Relaxed structures: amorphous SiO2/HfO2 with an oxide layer of 75% Cs and 25% Sc

Each slab has the added oxide between SiO2 below and HfO2 above. Learned potentials melted, quenched and relaxed it. DFT then relaxed only its middle, for up to 12 steps.

A slab (Cs6Hf24O102Sc2Si24), relaxed in r2SCAN:
158
Lattice="10.5 0 0 0 10.5 0 0 0 30" pbc="T T F"
O 7.79 6.24 5.308
O 10.41 6.859 5.298
O 4.939 6.402 5.36
O 6.233 4.165 5.533
O 9.533 4.225 5.638
O 2.525 7.428 5.683
O 0.733 9.463 5.669
O 2.498 0.951 5.848
O 7.831 2.153 5.93
Si 6.339 5.727 5.863
Si 9.263 5.832 5.891
O 10.414 1.648 5.954
Si 0.988 7.881 6.018
O 5.089 1.95 6.092
Si 1.001 0.464 6.296
Si 6.422 2.822 6.401
Si 9.294 2.764 6.364
Si 3.802 6.824 6.475
Si 3.625 1.691 6.76
O 2.949 3.075 7.246
O 4.55 7.909 7.44
O 3.467 5.588 7.508
O 6.349 5.993 7.47
O 9.305 6.053 7.515
O 0.857 7.606 7.621
O 0.977 0.293 7.902
O 1.061 4.887 7.857
O 7.126 8.416 7.945
O 3.947 0.714 7.993
O 9.174 3.035 7.987
O 6.599 3.22 7.987
Si 2.572 4.368 8.12
Si 5.906 7.375 8.175
Si 0.24 6.236 8.251
O 9.079 9.995 8.633
O 6.504 0.295 8.738
Si 7.905 3.385 8.965
Si 7.565 9.588 8.964
Si 4.958 0.534 9.238
Si 0.098 10.251 9.189
O 2.809 4.081 9.675
O 7.859 4.858 9.711
O 0.047 6.28 9.832
O 5.665 7.171 9.761
O 4.418 9.715 10.013
O 0.759 9.058 10.069
O 8.267 2.401 10.206
O 10.408 0.86 10.307
O 4.851 1.76 10.319
O 0.406 3.234 10.517
O 7.385 9.074 10.497
Si 9.729 2.144 10.936
Si 1.891 3.678 10.947
Si 6.411 7.883 11.014
Si 7.862 5.277 11.276
Si 0.261 6.011 11.396
O 7.38 6.768 11.648
Si 4.062 9.396 11.566
O 1.552 5.077 11.731
O 2.715 8.564 11.747
Si 1.069 8.889 11.71
Si 4.246 1.864 11.841
O 2.806 2.664 11.819
O 9.401 5.224 11.95
O 7.051 4.228 12.14
O 0.442 7.398 12.141
O 5.33 8.471 12.08
O 4.01 0.324 12.354
O 9.48 2.168 12.502
O 0.622 9.951 12.738
O 5.241 2.542 12.896
Si 6.123 3.846 13.478
Sc 9.127 3.682 13.685
O 5.208 4.975 14.046
Cs 2.626 5.928 14.198
O 7.306 3.296 14.455
Cs 7.503 0.409 14.605
O 0.128 3.69 14.8
Cs 1.046 0.756 15.133
Cs 8.51 7.825 16.187
Cs 4.609 2.734 16.321
Cs 4.69 7.911 16.277
Sc 0.452 4.319 16.689
O 9.376 0.001 16.841
O 5.796 10.489 16.871
O 2.249 5.072 16.958
O 9.42 5.41 16.999
O 0.359 3.776 18.633
O 0.814 1.157 18.706
O 3.904 1.208 18.736
O 4.25 6.474 18.716
O 7.443 6.597 18.712
Hf 9.589 10.381 18.721
O 4.25 3.979 18.846
O 0.741 9.101 18.785
O 3.986 9.164 18.768
Hf 5.673 10.404 18.768
O 7.512 4.016 18.851
O 0.632 6.297 18.915
O 7.614 9.475 18.851
Hf 2.479 5.313 18.979
Hf 9.255 5.318 19.017
Hf 5.885 5.33 19.317
Hf 2.352 10.495 19.312
O 9.155 1.517 19.945
O 6.05 1.56 19.95
Hf 0.569 2.578 20.232
Hf 4.097 2.582 20.272
Hf 0.593 7.768 20.334
Hf 7.61 8.022 20.304
Hf 7.629 2.725 20.371
Hf 4.136 7.848 20.354
O 2.444 6.723 20.521
O 9.261 6.753 20.486
O 2.297 3.947 20.586
O 2.337 1.45 20.712
O 5.87 6.716 20.727
O 9.41 9.232 20.741
O 5.794 9.253 20.728
O 9.389 3.975 20.773
O 2.374 9.207 20.848
O 5.833 3.963 20.855
O 0.603 2.829 22.441
O 4.101 2.827 22.441
O 7.602 2.828 22.442
O 0.6 8.078 22.442
O 4.102 8.078 22.444
O 7.602 8.078 22.444
O 0.603 0.103 22.637
O 4.105 0.102 22.637
O 7.602 0.102 22.642
O 0.605 5.353 22.634
O 4.102 5.353 22.637
O 7.603 5.351 22.641
Hf 2.353 4.239 22.926
Hf 5.851 4.239 22.926
Hf 9.354 4.239 22.925
Hf 2.353 9.49 22.926
Hf 5.852 9.489 22.931
Hf 9.353 9.489 22.929
Hf 0.604 1.575 24.024
Hf 4.103 1.574 24.024
Hf 7.603 1.574 24.026
Hf 0.604 6.823 24.024
Hf 4.102 6.824 24.027
Hf 7.604 6.824 24.027
O 2.353 2.867 24.397
O 5.849 2.866 24.396
O 9.353 2.865 24.395
O 2.349 8.117 24.396
O 5.852 8.116 24.402
O 9.353 8.114 24.399
O 2.354 0.427 24.451
O 5.852 0.426 24.455
O 9.353 0.426 24.451
O 2.353 5.676 24.453
O 5.851 5.677 24.451
O 9.356 5.674 24.45

A slab (Cs6Hf24O102Sc2Si24), relaxed in r2SCAN:
158
Lattice="10.5 0 0 0 10.5 0 0 0 30" pbc="T T F"
O 7.074 5.351 5.24
O 8.519 3.264 5.311
O 4.987 6.878 5.4
O 9.658 9.838 5.431
O 0.181 1.954 5.579
O 0.359 4.674 5.592
O 10.15 7.222 5.603
O 5.812 2.971 5.678
O 3.707 4.437 5.715
O 2.232 6.563 5.67
O 7.643 7.976 5.681
Si 7.146 3.866 5.908
Si 6.57 6.749 5.89
Si 9.993 3.36 6.002
Si 3.713 6.039 6.063
Si 9.18 8.419 6.107
Si 0.029 0.477 6.231
Si 0.732 6.16 6.171
O 3.584 1.677 6.323
Si 4.358 3.107 6.412
O 1.559 10.446 6.439
Si 2.772 0.63 7.282
O 7.267 3.893 7.533
O 6.54 6.491 7.479
O 9.819 3.483 7.614
O 9.779 0.637 7.675
O 3.912 6.239 7.667
O 9.44 8.628 7.726
O 0.684 6.24 7.801
O 3.672 9.899 7.883
O 4.418 3.445 7.982
O 2.139 1.494 8.51
Si 8.556 4.02 8.488
Si 5.299 6.483 8.491
O 8.817 5.601 8.811
Si 9.726 9.904 8.752
O 5.241 7.978 9.125
Si 10.31 6.211 9.155
Si 4.237 9.248 9.232
Si 4.468 3.854 9.536
O 5.372 5.245 9.585
O 0.594 10.171 9.634
O 8.449 3.13 9.836
O 8.46 9.961 9.762
Si 1.411 1.079 9.907
O 4.969 10.497 9.947
O 2.93 8.759 10.035
O 0.698 5.231 10.07
O 10.229 7.579 10.05
O 3.01 4.125 10.168
O 0.34 2.137 10.483
O 4.946 2.582 10.455
O 2.692 1.05 10.932
Si 4.339 1.13 10.917
Si 2.041 5.137 10.954
Si 9.365 2.548 11.071
O 2.971 6.452 11.218
Si 8.291 10.106 11.386
Si 2.899 8.057 11.49
O 8.673 1.183 11.694
Si 10.378 7.825 11.686
O 6.823 9.655 11.913
O 1.4 8.299 12.102
O 9.358 9.041 12.054
O 9.522 3.735 12.15
O 4.223 8.612 12.27
O 4.797 0.714 12.413
O 1.488 4.642 12.382
O 9.995 6.416 12.397
Si 5.408 9.718 12.812
Cs 6.725 6.13 12.918
Si 10.436 4.875 12.984
Cs 3.336 3.008 13.838
O 5.675 9.421 14.322
O 10.344 4.795 14.521
O 5.545 4.439 14.59
O 5.68 1.557 15.844
Hf 5.678 3.479 16.235
Sc 5.669 10.125 16.317
Cs 8.858 1.318 16.413
Cs 9.017 7.024 16.357
Cs 2.053 1.101 16.543
Cs 2.553 6.986 16.468
O 3.975 9.539 17.097
O 3.994 3.798 17.179
O 7.346 3.814 17.218
O 7.161 9.284 17.246
O 0.578 9.092 17.268
O 5.677 0.28 18.952
O 1.945 2.843 18.979
O 9.329 2.817 18.98
O 1.94 5.39 18.999
O 9.254 5.382 19.025
O 9.059 8.097 18.984
O 9.123 0.099 19.061
O 2.111 0.158 19.082
Hf 7.625 4.14 19.147
Sc 3.66 4.154 19.078
O 5.728 5.064 19.116
Hf 0.349 9.298 19.14
Hf 3.907 9.523 19.073
Hf 7.385 9.284 19.26
O 2.538 8.095 19.373
O 5.351 8.117 19.427
Hf 0.387 4.015 19.522
O 4.052 2.613 20.393
O 7.229 2.574 20.359
Hf 5.627 1.376 20.622
Hf 9.167 1.426 20.555
Hf 2.129 1.497 20.552
Hf 5.768 6.494 20.551
Hf 2.017 6.634 20.581
Hf 9.135 6.781 20.554
O 0.371 7.847 20.69
O 7.387 7.808 20.768
O 0.378 0.15 21.008
O 3.91 0.061 21.02
O 7.396 0.092 21.034
O 0.391 2.648 20.985
O 7.489 5.304 21.011
O 3.865 5.664 20.966
O 0.377 5.34 21.088
O 2.146 1.275 22.7
O 5.651 1.272 22.699
O 9.149 1.275 22.703
O 2.146 6.526 22.701
O 5.651 6.522 22.697
O 9.152 6.523 22.697
O 2.149 3.996 22.896
O 5.649 3.994 22.89
O 9.15 3.995 22.898
O 2.148 9.247 22.898
O 5.65 9.244 22.893
O 9.148 9.246 22.893
Hf 0.4 5.111 23.185
Hf 3.899 5.11 23.181
Hf 7.4 5.109 23.179
Hf 0.398 10.361 23.185
Hf 3.9 10.359 23.182
Hf 7.399 10.361 23.183
Hf 2.149 2.523 24.285
Hf 5.649 2.524 24.282
Hf 9.149 2.523 24.289
Hf 2.148 7.774 24.286
Hf 5.65 7.772 24.282
Hf 9.148 7.773 24.283
O 0.399 1.229 24.66
O 3.899 1.227 24.654
O 7.4 1.229 24.659
O 0.4 3.672 24.712
O 3.9 3.669 24.708
O 7.396 3.671 24.71
O 0.397 6.479 24.66
O 3.901 6.476 24.655
O 7.4 6.478 24.652
O 0.396 8.921 24.71
O 3.9 8.918 24.709
O 7.398 8.92 24.71

A slab (Cs6Hf24O102Sc2Si24), relaxed in r2SCAN:
158
Lattice="10.5 0 0 0 10.5 0 0 0 30" pbc="T T F"
O 1.726 0.815 5.284
O 8.563 4.352 5.337
O 8.873 7.211 5.417
O 9.904 9.843 5.405
O 4.494 1.259 5.482
O 7.326 1.817 5.608
O 9.898 2.016 5.642
O 2.766 3.223 5.665
Si 0.227 0.651 5.946
O 5.592 3.574 5.889
O 6.58 5.995 5.946
Si 2.967 1.622 5.976
Si 8.563 2.838 6.023
Si 8.208 5.837 5.993
Si 5.797 2.002 6.15
O 1.761 5.754 6.17
Si 9.53 8.482 6.232
Si 2.728 4.519 6.619
Si 5.654 4.928 6.754
O 0.451 7.987 6.786
O 4.114 5.325 6.88
Si 1.43 6.865 7.321
O 8.553 8.902 7.446
O 0.432 0.506 7.561
O 2.876 1.287 7.57
O 8.455 3.114 7.637
O 8.64 5.703 7.564
O 5.712 1.647 7.721
O 2.188 3.916 8.034
O 2.737 7.598 7.951
O 6.353 4.644 8.201
Si 7.969 4.474 8.411
Si 1.719 0.686 8.545
O 0.811 6.047 8.573
Si 8.082 9.222 8.943
O 6.681 10.021 8.864
Si 6.087 0.979 9.173
Si 1.646 4.866 9.293
Si 3.292 7.198 9.458
O 4.897 7.217 9.522
O 7.472 7.781 9.492
O 8.263 4.644 9.924
O 2.927 5.668 9.912
O 1.868 0.304 10.004
O 7.161 1.906 9.953
O 9.201 9.707 9.993
O 4.794 0.568 10.08
O 0.783 4.1 10.356
Si 6.226 7.511 10.44
O 2.448 8.192 10.434
Si 2.001 9.576 11.161
O 9.546 2.608 11.319
Si 8.009 2.049 11.371
O 6.639 6.163 11.395
O 5.593 8.726 11.395
Si 7.79 4.912 11.453
Si 4.905 10.333 11.601
Si 10.435 3.895 11.808
O 0.54 9.57 11.774
Si 9.308 9.698 11.829
O 8.318 0.556 11.899
O 7.224 3.443 11.988
O 3.301 10.023 11.982
O 9.272 5.106 12.104
O 8.612 8.174 12.057
O 5.574 0.793 12.608
Cs 4.098 3.36 12.947
O 0.96 3.866 12.982
Sc 5.34 7.4 13.321
Cs 1.118 6.846 13.575
Si 8.373 8.385 13.747
O 9.354 9.699 13.677
O 6.805 8.541 13.984
O 5.394 5.74 14.248
O 3.885 7.87 14.482
O 8.913 7.224 14.77
Hf 4.777 6.895 16.058
Cs 6.73 3.834 16.19
Cs 0.933 9.761 16.195
Cs 6.425 10.351 16.246
Cs 1.034 4.067 16.255
O 6.749 6.966 16.391
Si 8.378 7.085 16.407
O 9.015 5.686 16.948
O 3.897 5.427 16.993
O 8.904 8.499 17.009
O 4.304 8.434 17.21
O 2.501 0.128 18.818
O 10.276 0.06 18.763
O 5.013 0.21 18.839
O 2.47 3.439 18.829
O 5 3.399 18.796
O 10.26 3.552 18.774
O 10.393 7.069 18.847
O 7.769 0.064 18.876
O 7.766 3.578 18.853
Hf 3.685 5.111 19.003
O 2.79 7.043 19.007
O 7.816 7.052 18.966
Hf 3.749 8.967 19.042
Hf 9.127 5.322 19.101
Hf 9.106 8.827 19.117
Sc 9.088 1.802 19.296
Hf 3.841 1.801 19.367
O 5.337 5.515 20.096
O 5.338 8.634 20.227
Hf 6.453 3.561 20.335
Hf 1.111 0.053 20.376
Hf 6.454 0.073 20.36
Hf 1.093 3.543 20.391
Hf 1.232 7.063 20.373
Hf 6.587 7.06 20.483
O 0.04 5.307 20.609
O 0.041 8.813 20.617
O 0.027 1.797 20.683
O 5.278 1.823 20.761
O 7.759 1.819 20.848
O 2.566 5.202 20.811
O 2.558 8.879 20.824
O 2.539 1.797 20.889
O 7.806 5.264 20.861
O 7.817 8.851 20.86
O 1.394 0.053 22.52
O 6.643 0.054 22.526
O 1.397 3.553 22.519
O 6.646 3.553 22.526
O 1.395 7.055 22.521
O 6.644 7.056 22.526
O 3.922 0.055 22.72
O 9.171 0.055 22.723
O 3.925 3.554 22.719
O 9.174 3.555 22.723
O 3.923 7.054 22.72
O 9.172 7.057 22.724
Hf 2.811 1.805 23.003
Hf 8.06 1.805 23.011
Hf 2.812 5.303 23.004
Hf 8.062 5.305 23.01
Hf 2.81 8.804 23.004
Hf 8.058 8.806 23.013
Hf 0.147 0.054 24.107
Hf 5.394 0.054 24.11
Hf 0.149 3.554 24.107
Hf 5.397 3.553 24.11
Hf 0.148 7.055 24.107
Hf 5.395 7.053 24.11
O 1.442 1.805 24.475
O 4.25 1.805 24.533
O 6.691 1.804 24.483
O 9.502 1.805 24.536
O 1.443 5.302 24.475
O 4.251 5.304 24.534
O 6.692 5.304 24.48
O 9.503 5.307 24.535
O 1.442 8.805 24.478
O 4.25 8.804 24.532
O 6.69 8.804 24.485
O 9.503 8.806 24.536

A slab (Cs6Hf24O102Sc2Si24), relaxed in r2SCAN:
158
Lattice="10.5 0 0 0 10.5 0 0 0 30" pbc="T T F"
O 0.976 9.902 5.245
O 9.453 1.031 5.253
O 2.692 1.472 5.265
O 3.424 9.337 5.438
O 3.265 4.152 5.488
O 4.354 6.725 5.511
O 9.105 8.671 5.452
O 8.498 3.562 5.635
Si 9.963 10.041 5.764
O 0.69 3.065 5.883
O 5.934 4.643 5.923
Si 2.359 10.477 5.86
Si 9.647 2.476 6.048
Si 2.338 2.895 6.016
O 8.193 6.123 5.979
Si 4.397 5.188 6.126
Si 4.208 8.184 6.258
Si 7.524 4.675 6.363
O 5.645 8.907 6.537
Si 8.807 7.499 6.585
O 10.143 7.243 7.448
O 9.979 10.101 7.387
O 2.252 0.192 7.492
O 9.347 2.107 7.611
O 2.799 2.696 7.572
O 3.351 7.867 7.611
O 7.481 0.161 7.738
O 3.961 5.355 7.694
O 7.769 8.031 7.692
Si 6.704 9.219 7.722
O 7.533 4.379 7.949
Si 9.003 0.622 8.168
Si 2.952 1.328 8.437
Si 3.072 6.487 8.447
O 1.5 6.109 8.58
O 4.458 0.77 8.7
Si 0.107 6.816 8.893
O 5.946 9.18 9.173
Si 7.526 3.824 9.488
O 9.783 5.638 9.603
O 9.307 0.387 9.691
O 6.835 2.341 9.688
O 2.182 1.31 9.83
O 10.491 8.084 9.874
Si 4.901 10.234 9.854
O 1.112 3.571 10.041
O 3.482 6.835 10.001
O 8.965 3.421 10.162
Si 10.265 4.335 10.443
O 3.634 9.441 10.424
O 6.795 4.847 10.527
Si 1.618 2.304 10.985
O 5.649 0.523 11.094
Si 9.567 0.562 11.248
Si 6.778 1.704 11.2
Si 3.329 8.004 11.182
Si 0.178 8.225 11.481
O 0.202 1.637 11.572
O 1.753 8.079 11.724
O 8.109 0.968 11.837
Cs 6.897 7.912 11.85
O 10.037 9.658 11.907
O 0.077 4.722 11.988
O 2.57 2.54 12.188
Si 6.708 4.55 12.186
O 6.501 2.896 12.252
O 9.799 7.161 12.33
O 4.217 7.867 12.451
O 8.196 4.998 12.754
O 5.688 5.337 13.044
Si 9.67 5.652 12.997
Cs 2.998 5.119 13.207
Cs 3.637 0.28 13.616
Cs 10.204 2.539 14.423
O 10.092 5.591 14.503
O 5.045 1.841 15.762
O 2.647 3.17 15.906
Cs 7.394 5.664 16.094
Cs 1.59 6.118 16.524
Si 4.021 2.778 16.628
O 0.431 0.495 17.058
Hf 6.391 1.529 17.312
O 5.215 3.725 17.322
Sc 1.331 2.211 17.38
O 0.035 3.652 17.414
O 8.252 1.031 17.621
O 5.428 10.438 17.587
O 3.424 2.224 18.119
Hf 9.826 0.111 18.643
O 8.729 8.819 19.028
O 8.759 5.669 19.149
O 3.52 5.505 19.2
O 0.717 8.926 19.212
O 0.462 1.852 19.3
O 5.94 1.946 19.26
Sc 10.054 4.011 19.276
O 6.013 5.499 19.272
O 0.806 5.682 19.294
O 3.535 8.78 19.255
Hf 4.72 3.822 19.398
O 6.034 8.726 19.47
Hf 4.793 10.37 19.459
Hf 9.941 7.27 19.7
Hf 4.677 7.129 19.816
O 3.14 0.429 20.518
O 8.474 0.416 20.464
O 8.394 3.53 20.489
O 3.139 3.481 20.635
Hf 7.395 5.444 20.723
Hf 2.02 9.01 20.733
Hf 7.508 9.048 20.744
Hf 2.105 5.394 20.776
Hf 1.767 1.899 20.852
Hf 7.261 1.959 20.865
O 3.192 7.16 21.145
O 8.489 7.263 21.109
O 5.973 0.154 21.22
O 5.911 3.719 21.202
O 0.689 3.764 21.226
O 0.761 0.134 21.342
O 5.967 7.035 21.339
O 0.702 7.273 21.291
O 1.883 1.941 22.919
O 7.133 1.94 22.921
O 1.882 5.434 22.918
O 7.132 5.437 22.922
O 1.881 8.939 22.915
O 7.13 8.938 22.92
O 4.604 1.935 23.109
O 9.855 1.943 23.116
O 4.604 5.432 23.114
O 9.853 5.438 23.113
O 4.603 8.934 23.112
O 9.853 8.939 23.115
Hf 0.469 0.191 23.401
Hf 5.72 0.186 23.402
Hf 0.472 3.691 23.404
Hf 5.722 3.685 23.402
Hf 0.467 7.188 23.399
Hf 5.718 7.184 23.403
Hf 3.137 1.934 24.503
Hf 8.385 1.94 24.506
Hf 3.134 5.432 24.503
Hf 8.385 5.437 24.506
Hf 3.131 8.934 24.5
Hf 8.382 8.937 24.505
O 1.839 0.186 24.875
O 4.281 0.184 24.924
O 7.088 0.188 24.877
O 9.53 0.19 24.927
O 1.841 3.689 24.879
O 4.284 3.681 24.928
O 7.091 3.688 24.879
O 9.533 3.691 24.932
O 1.837 7.189 24.87
O 4.278 7.182 24.927
O 7.087 7.191 24.878
O 9.529 7.187 24.928

A slab (Cs6Hf24O102Sc2Si24), relaxed in r2SCAN:
158
Lattice="10.5 0 0 0 10.5 0 0 0 30" pbc="T T F"
O 9.097 1.572 5.204
O 8.231 4.339 5.293
O 7.171 6.848 5.294
O 8.261 9.441 5.35
O 0.413 10.182 5.593
Si 9.341 0.075 5.855
O 3.192 10.084 5.945
Si 8.939 3.014 5.996
O 5.529 4.785 5.965
Si 7.1 5.345 5.974
Si 7.196 8.347 5.982
O 5.653 8.899 6
O 5.599 0.946 6.178
O 2.897 3.779 6.417
O 10.487 3.394 6.507
Si 4.717 10.113 6.565
Si 1.708 10.411 6.577
O 1.726 1.472 7.016
O 7.702 2.66 7.02
Si 4.393 4.19 7.023
Si 1.526 3.075 7.081
Si 6.295 1.896 7.317
O 9.164 0.213 7.473
O 7.541 5.536 7.534
O 7.702 8.119 7.511
O 5.116 2.912 7.719
O 1.435 9.415 7.833
O 4.487 10.1 8.174
O 4.138 5.215 8.256
O 6.744 0.899 8.508
Si 7.386 6.855 8.478
O 1.603 3.578 8.614
Si 8.28 0.438 8.793
O 3.562 7.784 8.8
O 5.848 6.997 8.977
Si 4.365 6.456 9.225
Si 4.066 9.201 9.429
O 8.621 6.702 9.512
Si 1.205 9.403 9.476
O 8.723 1.661 9.746
O 7.997 9.597 9.706
O 0.531 7.953 9.847
O 0.326 0.097 10.147
Si 1.317 3.947 10.159
O 0.369 5.305 10.228
O 2.69 9.681 10.152
Si 10.042 6.726 10.303
O 5.299 9.329 10.491
O 4.084 6.274 10.776
O 0.618 2.683 10.873
O 2.719 4.122 10.941
Si 6.878 9.551 10.904
Si 8.083 1.764 11.251
O 7.46 3.242 11.394
O 6.958 0.575 11.539
Si 0.38 1.151 11.465
O 9.595 6.958 11.85
Si 3.68 5.12 11.871
O 7.274 8.344 11.884
O 5.103 4.294 12.052
O 9.373 1.37 12.158
Cs 4.046 1.472 12.233
O 7.345 5.719 12.446
Si 6.676 4.199 12.524
O 1.371 0.684 12.583
Si 8.126 7.154 12.637
O 2.953 5.642 13.147
Cs 10.091 4.181 13.487
Cs 1.394 8.102 13.555
O 6.875 3.487 13.908
O 8.512 7.55 14.12
O 6.106 8.362 15.611
Cs 6.389 1.162 15.653
Cs 0.852 1.14 15.809
Cs 6.039 5.123 15.931
Sc 8.006 8.235 16.029
O 0.881 5.194 16.097
Sc 4.386 8.302 16.423
O 9.2 3.646 16.649
O 3.15 3.687 16.621
O 3.264 6.481 16.609
O 8.734 9.966 16.585
O 9.007 6.419 16.713
O 3.569 10.012 16.658
Si 2.399 5.099 16.755
Si 9.908 5.071 16.855
O 7.5 8.297 18.299
O 2.244 1.464 18.431
O 7.499 1.49 18.377
O 2.17 5.096 18.406
O 4.836 8.246 18.397
O 10.016 1.423 18.507
O 4.771 1.516 18.477
O 10.137 5.061 18.489
O 7.585 4.928 18.589
O 4.715 4.952 18.644
O 2.339 8.422 18.599
O 10.007 8.413 18.627
Hf 8.754 10.177 18.6
Hf 3.501 3.135 18.745
Hf 3.409 10.28 18.686
Hf 8.677 3.096 18.761
Hf 8.687 6.737 18.918
Hf 3.45 6.721 18.982
Hf 0.855 1.439 20.021
Hf 6.125 1.414 19.996
Hf 6.132 8.443 19.994
Hf 6.146 4.896 20.071
Hf 0.878 4.956 20.127
Hf 0.886 8.5 20.067
O 7.261 10.146 20.083
O 2.019 3.252 20.178
O 1.993 10.249 20.241
O 7.247 3.128 20.276
O 7.227 6.728 20.332
O 9.959 3.246 20.426
O 1.999 6.657 20.393
O 4.729 10.145 20.375
O 4.723 3.155 20.479
O 9.96 6.628 20.525
O 4.726 6.75 20.535
O 9.985 10.218 20.468
O 0.613 1.438 22.157
O 5.864 1.446 22.164
O 0.615 4.942 22.159
O 5.865 4.936 22.164
O 0.614 8.44 22.162
O 5.864 8.441 22.163
O 3.337 1.442 22.353
O 8.585 1.44 22.353
O 3.337 4.94 22.357
O 8.587 4.942 22.355
O 3.338 8.44 22.358
O 8.585 8.441 22.356
Hf 4.454 3.191 22.649
Hf 9.701 3.191 22.639
Hf 4.451 6.689 22.647
Hf 9.702 6.692 22.645
Hf 4.451 10.192 22.644
Hf 9.702 10.191 22.643
Hf 1.865 1.439 23.743
Hf 7.117 1.44 23.747
Hf 1.865 4.938 23.745
Hf 7.117 4.939 23.748
Hf 1.866 8.439 23.746
Hf 7.116 8.44 23.747
O 0.571 3.191 24.112
O 5.822 3.193 24.127
O 0.571 6.691 24.12
O 5.822 6.692 24.12
O 0.571 10.194 24.118
O 5.821 10.194 24.118
O 3.012 3.188 24.171
O 8.265 3.189 24.168
O 3.013 6.689 24.171
O 8.263 6.69 24.171
O 3.012 10.19 24.168
O 8.263 10.191 24.171

A slab (Cs6Hf24O102Sc2Si24), relaxed in r2SCAN:
158
Lattice="10.5 0 0 0 10.5 0 0 0 30" pbc="T T F"
O 8.393 4.509 5.111
O 8.244 7.063 5.1
O 7.973 9.884 5.185
O 0.347 5.81 5.322
O 7.394 2.097 5.453
O 5.726 4.216 5.585
O 3.001 4.612 5.614
Si 9.213 5.822 5.637
O 9.852 1.128 5.789
Si 7.237 3.66 5.889
Si 8.273 8.459 5.942
Si 8.248 0.815 5.961
O 0.649 3.451 6.032
Si 1.443 4.853 6.125
O 4.195 2.248 6.222
Si 4.308 3.884 6.309
O 9.821 8.393 6.379
Si 0.405 1.994 6.669
O 1.873 1.411 6.92
O 1.326 9.439 7.189
Si 3.43 1.327 7.309
O 9.158 5.789 7.264
O 7.431 8.527 7.357
O 3.8 10.243 7.414
O 7.784 0.582 7.515
O 7.485 3.846 7.502
O 1.698 5.361 7.656
Si 0.031 8.687 7.781
O 4.382 4.26 7.913
O 3.086 7.684 7.976
Si 2.68 9.255 8.036
O 10.147 2.132 8.064
Si 8.338 4.94 8.36
Si 7.905 9.722 8.396
Si 1.965 6.646 8.595
O 0.535 7.417 8.652
O 9.495 9.501 8.725
O 3.798 1.893 8.781
Si 4.373 3.318 9.232
O 7.517 6.044 9.207
O 9.092 4.093 9.469
Si 9.97 2.733 9.581
O 2.441 9.688 9.577
O 6.964 9.69 9.691
O 5.806 3.217 9.97
O 2.425 6.242 10.079
O 5.143 6.051 10.207
O 0.724 3.46 10.333
O 3.284 3.751 10.335
O 9.289 1.61 10.495
Si 6.715 6.183 10.591
O 1.948 1.361 10.847
Si 3.774 6.486 10.949
Si 2.062 2.919 11.044
Si 2.036 10.248 11.094
O 3.944 8.035 11.215
O 7.188 7.599 11.282
Si 7.053 9.27 11.261
Si 6.293 3.401 11.511
O 7.019 4.906 11.587
Cs 10.28 7.117 11.633
O 0.817 9.492 11.689
O 8.245 10.14 11.911
Si 8.667 1.262 11.992
O 7.255 2.212 11.965
O 5.779 9.625 12.154
O 3.286 10.266 12.197
O 3.633 5.728 12.37
Si 4.289 9.037 12.447
O 5.018 3.434 12.526
O 2.305 3.4 12.592
Si 3.664 4.215 13.027
O 9.459 1.647 13.271
O 4.191 8.285 13.837
Cs 8.928 4.302 14.077
O 3.733 4.527 14.574
Sc 4.376 6.534 14.864
O 6.268 6.593 15.349
Cs 2.124 9.749 15.457
Cs 5.461 2.284 15.61
Cs 7.702 9.484 15.665
O 3.071 7.003 16.233
O 7.589 4.198 16.559
Cs 1.544 3.575 16.701
O 8.871 6.809 16.913
O 4.698 10.294 16.854
Hf 6.96 6.016 17.103
O 4.906 5.105 17.35
O 9.274 1.43 17.731
O 5.558 7.623 18.039
Sc 8.286 3.152 18.089
Hf 3.679 6.622 18.053
O 10.421 8.909 18.348
O 6.411 2.29 18.543
Hf 10.104 6.891 18.46
Hf 5.042 9.559 18.501
O 1.49 1.227 18.596
O 1.606 6.092 18.631
O 3.558 2.803 18.696
O 9.581 4.758 18.696
Hf 10.305 0.283 18.915
O 6.957 10.049 19.03
Hf 5.172 3.948 19.062
O 6.92 5.053 19.128
O 3.307 8.398 19.107
O 8.422 7.197 19.572
O 3.828 5.398 19.769
Hf 2.668 1.791 20.042
O 3.98 0.136 20.148
O 8.31 2.973 20.223
Hf 6.94 1.519 20.367
Hf 8.569 5.106 20.366
Hf 7.883 8.93 20.496
O 9.08 0.162 20.567
Hf 1.949 5.339 20.573
O 10.433 6.17 20.726
O 5.466 2.988 20.837
O 1.242 10.399 20.833
O 1.571 3.33 20.903
Hf 2.769 9.089 20.853
O 2.096 7.256 21.398
O 6.493 10.088 21.481
O 7.204 7.566 21.888
O 9.522 8.642 22.065
O 9.065 4.573 22.303
O 3.915 5.059 22.419
Hf 10.34 0.089 22.493
O 6.545 1.677 22.528
O 6.443 5.124 22.538
O 3.982 8.528 22.543
O 3.932 1.679 22.579
O 9.252 1.781 22.557
Hf 0.491 7.148 22.745
O 1.161 5.151 22.762
Hf 5.422 3.405 22.915
Hf 5.528 6.939 22.945
Hf 0.09 3.349 23.022
O 1.232 1.492 23.086
Hf 5.329 0.118 23.258
O 1.254 9.096 23.292
Hf 8.103 8.36 23.616
O 6.128 8.887 23.746
Hf 8.014 5.052 23.94
O 9.407 6.784 23.952
Hf 7.882 1.739 24.093
Hf 2.708 5.154 24.064
O 8.842 10.26 24.055
Hf 2.808 1.875 24.226
Hf 2.948 8.501 24.201
O 6.776 3.491 24.423
O 6.977 6.726 24.442
O 4.055 3.475 24.455
O 4.133 6.767 24.464
O 1.679 6.91 24.506
O 9.251 3.408 24.574
O 1.577 3.484 24.627
O 3.509 10.456 24.65
O 6.266 0.795 24.832
